Relaxed structures: P-3m1 SnSe2(0001) on P3221 SiO2(01-11)

8 cells of SnSe2(0001) on 3 of SiO2(01-11), with [5-1-40] along [10-1-1]; the film is strained by +3.0% and −4.7% in the plane and +1.5% along its normal. The learned potential PET-MAD placed the film on the substrate, for up to three pairs of terminations. DFT then relaxed up to 6 Å on each side of the interface, with the rest of the substrate held and the rest of the film rigid, and the same atoms of each slab alone.

The interface (108 O, 64 Se, 54 Si and 32 Sn atoms), relaxed in r2SCAN+rVV10:
258
Lattice="7.311 6.8404 0 -7.311 6.8404 0 0 0 56" pbc="T T F"
O -1.329 5.478 6.578
O 3.545 5.478 6.578
O 1.108 12.318 6.578
O -3.066 3.472 7.377
O 1.808 3.472 7.377
O -0.629 10.313 7.377
Si -2.143 4.816 7.692
Si 2.731 4.816 7.692
Si 0.294 11.656 7.692
O -0.113 1.616 7.842
O -2.55 8.456 7.842
O 2.324 8.456 7.842
Si 1.31 2.265 8.262
Si -1.127 9.106 8.262
Si 3.747 9.106 8.262
O -5.008 7.83 8.39
O -0.134 7.83 8.39
O 4.74 7.83 8.39
O -3.228 5.864 8.481
O 1.646 5.864 8.481
Si -3.504 7.403 8.547
Si 1.37 7.403 8.547
Si 6.244 7.403 8.547
O -0.791 12.705 8.481
O -1.294 4.306 9.05
O 3.58 4.306 9.05
O 1.143 11.146 9.05
O 1.1 2.708 9.823
O -1.337 9.549 9.823
O 3.537 9.549 9.823
O -0.722 0.84 10.493
O -3.159 7.68 10.493
O 1.715 7.68 10.493
Si -1.28 4.703 10.581
Si 3.594 4.703 10.581
Si 1.157 11.543 10.581
O -5.162 5.973 10.865
O -0.288 5.973 10.865
O 4.586 5.973 10.865
Si 0.173 2.236 11.015
Si -2.264 9.077 11.015
Si 2.61 9.077 11.015
O -2.695 5.136 11.216
O 2.179 5.136 11.216
O -0.258 11.976 11.216
O -0.857 3.386 11.444
Si -3.714 6.329 11.435
Si 1.16 6.329 11.435
Si 6.034 6.329 11.435
O -3.294 10.226 11.444
O 1.58 10.226 11.444
O 1.107 1.922 12.27
O -1.33 8.762 12.27
O 3.544 8.762 12.27
O -3.767 6.646 13.011
O 1.107 6.646 13.011
O 5.981 6.646 13.011
Si 1.132 2.183 13.866
Si -1.305 9.024 13.866
Si 3.569 9.024 13.866
O -0.762 5.115 14.014
O 4.112 5.115 14.014
O 1.675 11.955 14.014
O -2.782 3.445 14.186
O 2.092 3.444 14.186
O -0.345 10.285 14.186
Si -4.701 6.402 14.301
Si 0.173 6.402 14.301
Si 5.047 6.402 14.301
O -0.345 2.519 14.416
O -2.782 9.36 14.416
O 2.092 9.36 14.416
O -5.636 7.689 14.589
O -0.762 7.689 14.589
O 4.112 7.689 14.589
Si -1.305 3.78 14.737
Si 3.569 3.78 14.737
Si 1.132 10.621 14.737
O -3.767 6.158 15.592
O 1.107 6.158 15.592
O 5.981 6.158 15.592
O -1.33 4.042 16.332
O 3.544 4.042 16.332
O 1.107 10.882 16.332
Si -3.742 6.419 17.187
Si 1.132 6.419 17.187
Si 6.006 6.419 17.187
O 1.675 2.51 17.336
O -0.762 9.351 17.336
O 4.112 9.351 17.336
O -0.345 0.84 17.508
O -2.782 7.68 17.508
O 2.092 7.68 17.508
Si -2.264 3.797 17.623
Si 2.61 3.797 17.623
Si 0.173 10.638 17.623
O -5.219 6.755 17.738
O -0.345 6.755 17.738
O 4.529 6.755 17.738
O -3.199 5.085 17.91
O 1.675 5.085 17.91
O -0.762 11.925 17.91
Si 1.132 1.176 18.058
Si -1.305 8.016 18.058
Si 3.569 8.016 18.058
O -1.33 3.553 18.913
O 3.544 3.553 18.913
O 1.107 10.393 18.913
O 1.107 1.437 19.654
O -1.33 8.277 19.654
O 3.544 8.277 19.654
Si -1.289 3.823 20.51
Si 3.582 3.821 20.51
O -3.243 6.738 20.477
Si 1.132 10.702 20.504
O 1.681 6.808 20.647
O -0.329 5.104 20.732
O 6.558 6.744 20.665
O -5.167 5.054 20.761
O 4.558 5.07 20.8
Si -2.326 7.997 20.905
Si 0.191 1.188 20.958
O 2.099 4.189 21.012
Si 2.7 7.998 20.985
O -2.763 4.167 21.06
O -0.327 10.997 21.076
O -0.731 2.495 21.231
O -3.207 9.314 21.218
Si 1.127 5.434 21.329
Si -3.711 5.458 21.352
Si -1.309 12.271 21.432
O 1.679 9.346 21.462
O -1.512 7.605 22.231
O -6.118 7.762 22.175
O 3.747 7.787 22.167
O 1.072 5.735 22.888
O -3.727 5.835 22.896
O 5.967 5.673 22.997
Si 1.294 9.581 23.376
O 1.725 11.068 23.548
O -0.24 9.288 23.617
Si -6.075 7.978 23.785
Si -1.268 8.023 23.781
Si 3.729 7.988 23.802
O -0.852 4.22 23.905
O 4.092 4.177 24.02
O 2.171 8.425 24.031
O 2.243 2.365 24.094
O -0.247 1.604 24.221
Si 0.215 5.417 24.226
O 4.623 9.254 24.217
Si -4.574 5.386 24.258
Si 5.172 5.374 24.421
O -5.604 6.642 24.502
O 4.142 6.671 24.561
O -0.606 6.785 24.557
O -2.573 8.517 24.579
Si -1.2 2.835 24.653
Si -3.69 9.687 24.758
O 1.224 4.92 25.33
O -3.727 4.92 25.456
O -1.236 11.9 25.633
Se -0.81 2.865 26.941
Se -4.108 9.835 27.086
Sn 1.134 4.576 27.319
Se 1.496 7.121 27.301
Se -2.385 6.547 27.482
Se 3.134 9.819 27.644
Se -0.548 9.905 27.584
Se -6.013 6.231 27.67
Se 5.031 6.558 27.687
Sn -2.34 4.205 29.03
Sn -0.517 7.636 29.048
Sn -2.346 11.067 29.166
Sn -4.183 7.302 29.278
Sn 1.33 10.88 29.264
Sn -0.431 0.472 29.418
Sn 3.255 7.588 29.354
Se -0.021 5.005 29.924
Se 1.391 2.008 30.344
Se 3.064 5.253 30.598
Se -2.382 8.731 30.666
Se -4.026 5.198 30.849
Se 1.285 8.637 30.83
Se 5.135 8.855 30.759
Se -0.496 11.993 30.912
Se -0.416 3.029 33.791
Se -5.899 6.449 33.791
Se -2.244 6.449 33.791
Se 1.412 6.449 33.791
Se 5.067 6.449 33.791
Se -4.072 9.869 33.791
Se -0.416 9.869 33.791
Se 3.24 9.869 33.791
Sn -0.417 0.74 35.384
Sn -2.245 4.16 35.384
Sn 1.411 4.16 35.384
Sn -4.072 7.58 35.384
Sn -0.417 7.58 35.384
Sn 3.239 7.58 35.384
Sn -2.245 11 35.384
Sn 1.411 11 35.384
Se 1.411 1.878 36.971
Se -4.072 5.298 36.971
Se -0.416 5.298 36.971
Se 3.239 5.298 36.971
Se -2.244 8.719 36.971
Se 1.411 8.719 36.971
Se 5.067 8.719 36.971
Se -0.416 12.139 36.971
Se -0.416 3.029 40.105
Se -5.899 6.449 40.105
Se -2.244 6.449 40.105
Se 1.412 6.449 40.105
Se 5.067 6.449 40.105
Se -4.072 9.869 40.105
Se -0.416 9.869 40.105
Se 3.24 9.869 40.105
Sn -0.417 0.74 41.697
Sn -2.245 4.16 41.697
Sn 1.411 4.16 41.697
Sn -4.072 7.58 41.697
Sn -0.417 7.58 41.697
Sn 3.239 7.58 41.697
Sn -2.245 11 41.697
Sn 1.411 11 41.697
Se 1.411 1.878 43.284
Se -4.072 5.298 43.284
Se -0.416 5.298 43.284
Se 3.239 5.298 43.284
Se -2.244 8.719 43.284
Se 1.411 8.719 43.284
Se 5.067 8.719 43.284
Se -0.416 12.139 43.284
Se -0.409 3.041 46.328
Se 3.247 3.041 46.328
Se -5.892 6.461 46.328
Se -2.237 6.461 46.328
Se 1.419 6.461 46.328
Se 5.074 6.461 46.328
Se -0.409 9.881 46.328
Se 3.247 9.881 46.328
Sn -0.411 0.755 47.915
Sn -2.238 4.176 47.915
Sn 1.417 4.176 47.915
Sn -4.066 7.596 47.915
Sn -0.411 7.596 47.915
Sn 3.245 7.596 47.915
Sn -2.238 11.016 47.915
Sn 1.417 11.016 47.915
Se 1.417 1.893 49.493
Se -4.067 5.313 49.493
Se -0.411 5.313 49.493
Se 3.245 5.313 49.493
Se -2.239 8.734 49.493
Se 1.417 8.734 49.493
Se 5.072 8.734 49.493
Se -0.411 12.154 49.493

The strained slab of P-3m1 SnSe2(0001) alone (64 Se and 32 Sn atoms), relaxed in r2SCAN+rVV10:
96
Lattice="7.311 6.8404 0 -7.311 6.8404 0 0 0 35.84" pbc="T T F"
Se -0.406 2.973 6.951
Se -5.89 6.393 6.953
Se -2.233 6.393 6.952
Se 1.422 6.394 6.952
Se 5.077 6.393 6.951
Se -4.062 9.814 6.952
Se -0.407 9.813 6.952
Se 3.249 9.813 6.95
Sn -0.406 0.705 8.534
Sn -2.234 4.124 8.534
Sn 1.421 4.125 8.534
Sn -4.061 7.545 8.534
Sn -0.406 7.545 8.534
Sn 3.25 7.545 8.534
Sn -2.235 10.966 8.534
Sn 1.422 10.965 8.534
Se 1.422 1.857 10.118
Se -4.062 5.277 10.118
Se -0.407 5.277 10.119
Se 3.249 5.278 10.118
Se -2.234 8.698 10.118
Se 1.422 8.698 10.118
Se 5.076 8.698 10.118
Se -0.406 12.117 10.117
Se -0.41 3.01 13.174
Se -5.893 6.43 13.174
Se -2.238 6.43 13.174
Se 1.418 6.43 13.174
Se 5.073 6.43 13.174
Se -4.066 9.85 13.174
Se -0.41 9.85 13.174
Se 3.245 9.85 13.174
Sn -0.411 0.721 14.767
Sn -2.239 4.141 14.767
Sn 1.417 4.141 14.767
Sn -4.067 7.561 14.767
Sn -0.411 7.561 14.767
Sn 3.245 7.561 14.767
Sn -2.239 10.981 14.767
Sn 1.417 10.981 14.767
Se 1.417 1.859 16.354
Se -4.066 5.279 16.354
Se -0.41 5.279 16.354
Se 3.245 5.279 16.354
Se -2.238 8.7 16.354
Se 1.417 8.7 16.354
Se 5.073 8.7 16.354
Se -0.41 12.12 16.354
Se -0.41 3.01 19.488
Se -5.893 6.43 19.488
Se -2.238 6.43 19.488
Se 1.418 6.43 19.488
Se 5.073 6.43 19.488
Se -4.066 9.85 19.488
Se -0.41 9.85 19.488
Se 3.245 9.85 19.488
Sn -0.411 0.721 21.08
Sn -2.239 4.141 21.08
Sn 1.417 4.141 21.08
Sn -4.067 7.561 21.08
Sn -0.411 7.561 21.08
Sn 3.245 7.561 21.08
Sn -2.239 10.981 21.08
Sn 1.417 10.981 21.08
Se 1.417 1.859 22.667
Se -4.066 5.279 22.667
Se -0.41 5.279 22.667
Se 3.245 5.279 22.667
Se -2.238 8.7 22.667
Se 1.417 8.7 22.667
Se 5.073 8.7 22.667
Se -0.41 12.12 22.667
Se -0.403 3.022 25.711
Se -5.886 6.442 25.711
Se -2.231 6.442 25.711
Se 1.425 6.442 25.711
Se 5.08 6.442 25.711
Se -4.059 9.862 25.711
Se -0.403 9.862 25.711
Se 3.252 9.862 25.711
Sn -0.405 0.736 27.298
Sn -2.232 4.157 27.298
Sn 1.423 4.157 27.298
Sn -4.06 7.577 27.298
Sn -0.405 7.577 27.298
Sn 3.251 7.577 27.298
Sn -2.232 10.997 27.298
Sn 1.423 10.997 27.298
Se 1.423 1.874 28.876
Se -4.061 5.294 28.876
Se -0.405 5.294 28.876
Se 3.25 5.294 28.876
Se -2.233 8.715 28.876
Se 1.423 8.715 28.876
Se 5.078 8.715 28.876
Se -0.405 12.135 28.876
